Relaxed crystal structures

KPO3 (R3m), relaxed in HSE06:
{"group": "R3m", "cell": {"a": 5.903, "c": 9.057}, "sites": [["K", "3a", 0, 0, 0], ["P", "3a", 0, 0, 0.4603], ["O", "9b", 0.1443, 0.8557, 0.4552]]}
